Relaxed structures: P42/nmc ZrO2(001) on C2221 Y3TaO7(010)

4 cells of ZrO2(001) on 1 of Y3TaO7(010), with [010] along [001]; the film is strained by +3.6% and +3.2% in the plane and −1.1% along its normal. The learned potential PET-MAD placed the film on the substrate, for up to three pairs of terminations. DFT then relaxed up to 6 Å on each side of the interface, with the rest of the substrate held and the rest of the film rigid, and the same atoms of each slab alone.

The interface (112 O, 8 Ta, 24 Y and 28 Zr atoms), relaxed in r2SCAN+rVV10:
172
Lattice="7.4245 0 0 0 7.4513 0 0 0 56" pbc="T T F"
O 1.857 7.445 7.484
Y 1.898 1.614 8.763
Y 1.816 5.825 8.765
O 1.857 3.72 9.511
O 3.884 1.573 9.811
O 7.311 1.581 9.771
O 3.827 5.861 9.776
O 7.254 5.867 9.819
O 1.857 7.448 10.387
Ta 3.769 0.025 10.95
Ta 7.372 7.423 10.95
Y 0.109 3.518 11.033
Y 3.6 3.925 11.038
O 5.569 7.449 11.718
O 5.569 3.727 12.128
O 0.178 1.525 12.323
O 3.531 5.932 12.328
O 3.42 1.295 12.411
O 1.853 3.727 12.391
O 0.297 6.171 12.42
Y 5.521 1.727 13.426
Y 5.618 5.725 13.425
Y 1.804 1.944 13.792
Y 1.91 5.505 13.796
O 5.568 0 14.793
O 1.856 0 14.894
O 7.117 2.353 14.91
O 4.02 5.098 14.91
O 3.9 2.202 14.957
O 7.236 5.249 14.957
O 1.856 3.726 15.541
Y 3.712 0.195 16.245
Ta 0 3.718 16.245
Ta 3.712 3.733 16.245
Y 0 7.256 16.245
O 5.568 3.726 16.95
O 3.524 2.202 17.533
O 0.188 5.249 17.533
O 5.568 0 17.596
O 0.308 2.353 17.58
O 3.405 5.098 17.58
O 1.856 0 17.698
Y 5.622 1.991 18.678
Y 5.515 5.46 18.678
Y 1.91 1.735 19.046
Y 1.802 5.716 19.046
O 5.568 3.726 20.026
O 4.02 1.372 20.143
O 1.856 3.726 20.127
O 7.117 6.079 20.143
O 7.236 1.524 20.191
O 3.9 5.928 20.191
O 1.856 0 20.774
Ta 3.712 0.008 21.478
Y 0 3.531 21.478
Y 3.712 3.921 21.478
Ta 0 7.444 21.478
O 5.568 0 22.183
O 3.405 1.372 22.814
O 0.188 1.524 22.766
O 5.568 3.726 22.83
O 3.524 5.928 22.766
O 0.308 6.079 22.814
O 1.856 3.726 22.931
Y 5.508 1.777 23.901
Y 5.63 5.673 23.903
Y 1.802 2.01 24.299
Y 1.911 5.44 24.3
O 5.572 0 25.303
O 7.1 2.491 25.276
O 4.036 4.963 25.28
O 3.892 2.203 25.38
O 7.247 5.247 25.384
O 1.856 -0.001 25.56
O 1.857 3.721 26.071
Y 3.818 0.24 26.645
Y 7.323 7.206 26.651
Ta 0.022 3.69 26.775
Ta 3.692 3.753 26.777
O 5.569 3.721 27.473
O 0.16 2.12 27.872
O 3.62 2.125 27.927
O 0.098 5.316 27.929
O 3.549 5.321 27.874
O 5.566 7.446 28.146
Y 5.622 1.973 29.03
Y 5.516 5.463 29.02
O 5.579 3.72 30.384
O 3.922 1.699 30.844
O 7.205 5.719 30.849
O 7.257 1.696 30.882
O 3.919 5.675 30.879
Zr 3.921 3.758 31.727
Zr 7.258 3.808 31.674
Zr 3.721 0.021 31.831
Zr 7.421 0.011 31.883
O 1.865 3.683 32.287
O 1.88 7.171 32.671
O 5.55 7.278 32.687
O 5.628 3.349 32.891
O 3.787 4.939 33.548
O 7.406 5.06 33.464
O 3.678 1.353 33.563
O 0.042 1.229 33.66
Zr 1.837 4.737 34.289
Zr 1.876 0.968 34.541
Zr 5.51 1.056 34.455
Zr 5.633 4.697 34.581
O 1.909 2.968 35.299
O 1.972 6.53 35.379
O 5.648 6.691 35.398
O 5.72 2.841 35.497
O 3.871 1.028 36.103
O 4.085 4.734 36.142
O 0.132 4.75 36.078
O 0.414 1.008 36.177
Zr 0.462 2.878 37.08
Zr 4.174 2.878 37.08
Zr 0.462 6.604 37.08
Zr 4.174 6.604 37.08
O 2.318 2.878 38.082
O 6.03 2.878 38.082
O 2.318 6.604 38.082
O 6.03 6.604 38.082
O 0.463 1.015 38.652
O 4.175 1.015 38.652
O 0.463 4.741 38.652
O 4.175 4.741 38.652
Zr 2.318 1.012 39.656
Zr 6.031 1.012 39.656
Zr 2.318 4.737 39.656
Zr 6.031 4.737 39.656
O 2.315 2.875 40.653
O 6.027 2.875 40.653
O 2.315 6.601 40.653
O 6.027 6.601 40.653
O 0.456 1.013 41.223
O 4.168 1.013 41.223
O 0.456 4.739 41.223
O 4.168 4.739 41.223
Zr 0.462 2.878 42.223
Zr 4.174 2.878 42.223
Zr 0.462 6.604 42.223
Zr 4.174 6.604 42.223
O 2.319 2.546 43.149
O 6.032 2.546 43.149
O 2.319 6.271 43.149
O 6.032 6.271 43.149
O 0.475 0.328 44.051
O 4.188 0.328 44.051
O 0.475 4.053 44.051
O 4.188 4.053 44.051
Zr 2.301 0.062 44.942
Zr 6.014 0.062 44.942
Zr 2.301 3.788 44.942
Zr 6.014 3.788 44.942
O 2.582 1.959 45.778
O 6.294 1.959 45.778
O 2.582 5.685 45.778
O 6.294 5.685 45.778
O 1.205 0.089 46.857
O 4.917 0.089 46.857
O 1.205 3.815 46.857
O 4.917 3.815 46.857
Zr 1.493 1.952 47.661
Zr 5.205 1.952 47.661
Zr 1.493 5.677 47.661
Zr 5.205 5.677 47.661
O 3.272 1.951 48.508
O 6.984 1.951 48.508
O 3.272 5.677 48.508
O 6.984 5.677 48.508

The strained slab of P42/nmc ZrO2(001) alone (56 O and 28 Zr atoms), relaxed in r2SCAN+rVV10:
84
Lattice="7.4245 0 0 0 7.4513 0 0 0 30.72" pbc="T T F"
O 3.342 1.986 6.524
O 7.054 1.987 6.524
O 3.341 5.712 6.523
O 7.054 5.712 6.524
Zr 3.344 0.202 7.357
Zr 7.056 0.202 7.357
Zr 3.344 3.928 7.357
Zr 7.056 3.928 7.357
O 1.489 3.639 8.171
O 5.201 3.64 8.171
O 1.489 7.365 8.172
O 5.201 7.365 8.171
O 3.353 1.279 9.242
O 7.066 1.279 9.242
O 3.353 5.005 9.242
O 7.066 5.005 9.242
Zr 1.466 0.991 10.095
Zr 5.178 0.991 10.095
Zr 1.466 4.717 10.095
Zr 5.178 4.717 10.095
O 1.704 2.881 10.981
O 5.417 2.881 10.981
O 1.704 6.607 10.981
O 5.417 6.607 10.981
O 0.163 1.005 11.85
O 3.876 1.005 11.85
O 0.164 4.73 11.85
O 3.875 4.73 11.85
Zr 0.473 2.866 12.783
Zr 4.185 2.866 12.783
Zr 0.473 6.592 12.783
Zr 4.185 6.592 12.783
O 2.329 2.866 13.785
O 6.041 2.866 13.785
O 2.329 6.592 13.785
O 6.041 6.592 13.785
O 0.474 1.003 14.355
O 4.186 1.003 14.355
O 0.474 4.729 14.355
O 4.186 4.729 14.355
Zr 2.329 1 15.358
Zr 6.042 1 15.358
Zr 2.329 4.725 15.358
Zr 6.042 4.725 15.358
O 2.326 2.863 16.356
O 6.038 2.863 16.356
O 2.326 6.589 16.356
O 6.038 6.589 16.356
O 0.467 1.001 16.926
O 4.179 1.001 16.926
O 0.467 4.727 16.926
O 4.179 4.727 16.926
Zr 0.473 2.866 17.926
Zr 4.185 2.866 17.926
Zr 0.473 6.592 17.926
Zr 4.185 6.592 17.926
O 2.33 2.534 18.852
O 6.042 2.534 18.852
O 2.33 6.259 18.852
O 6.042 6.259 18.852
O 0.486 0.316 19.753
O 4.199 0.316 19.753
O 0.486 4.041 19.753
O 4.199 4.041 19.753
Zr 2.312 0.05 20.645
Zr 6.025 0.05 20.645
Zr 2.312 3.776 20.645
Zr 6.025 3.776 20.645
O 2.592 1.947 21.481
O 6.305 1.947 21.481
O 2.592 5.673 21.481
O 6.305 5.673 21.481
O 1.216 0.078 22.56
O 4.928 0.078 22.56
O 1.216 3.803 22.56
O 4.928 3.803 22.56
Zr 1.504 1.94 23.364
Zr 5.216 1.94 23.364
Zr 1.504 5.665 23.364
Zr 5.216 5.665 23.364
O 3.283 1.94 24.211
O 6.995 1.94 24.211
O 3.283 5.665 24.211
O 6.995 5.665 24.211
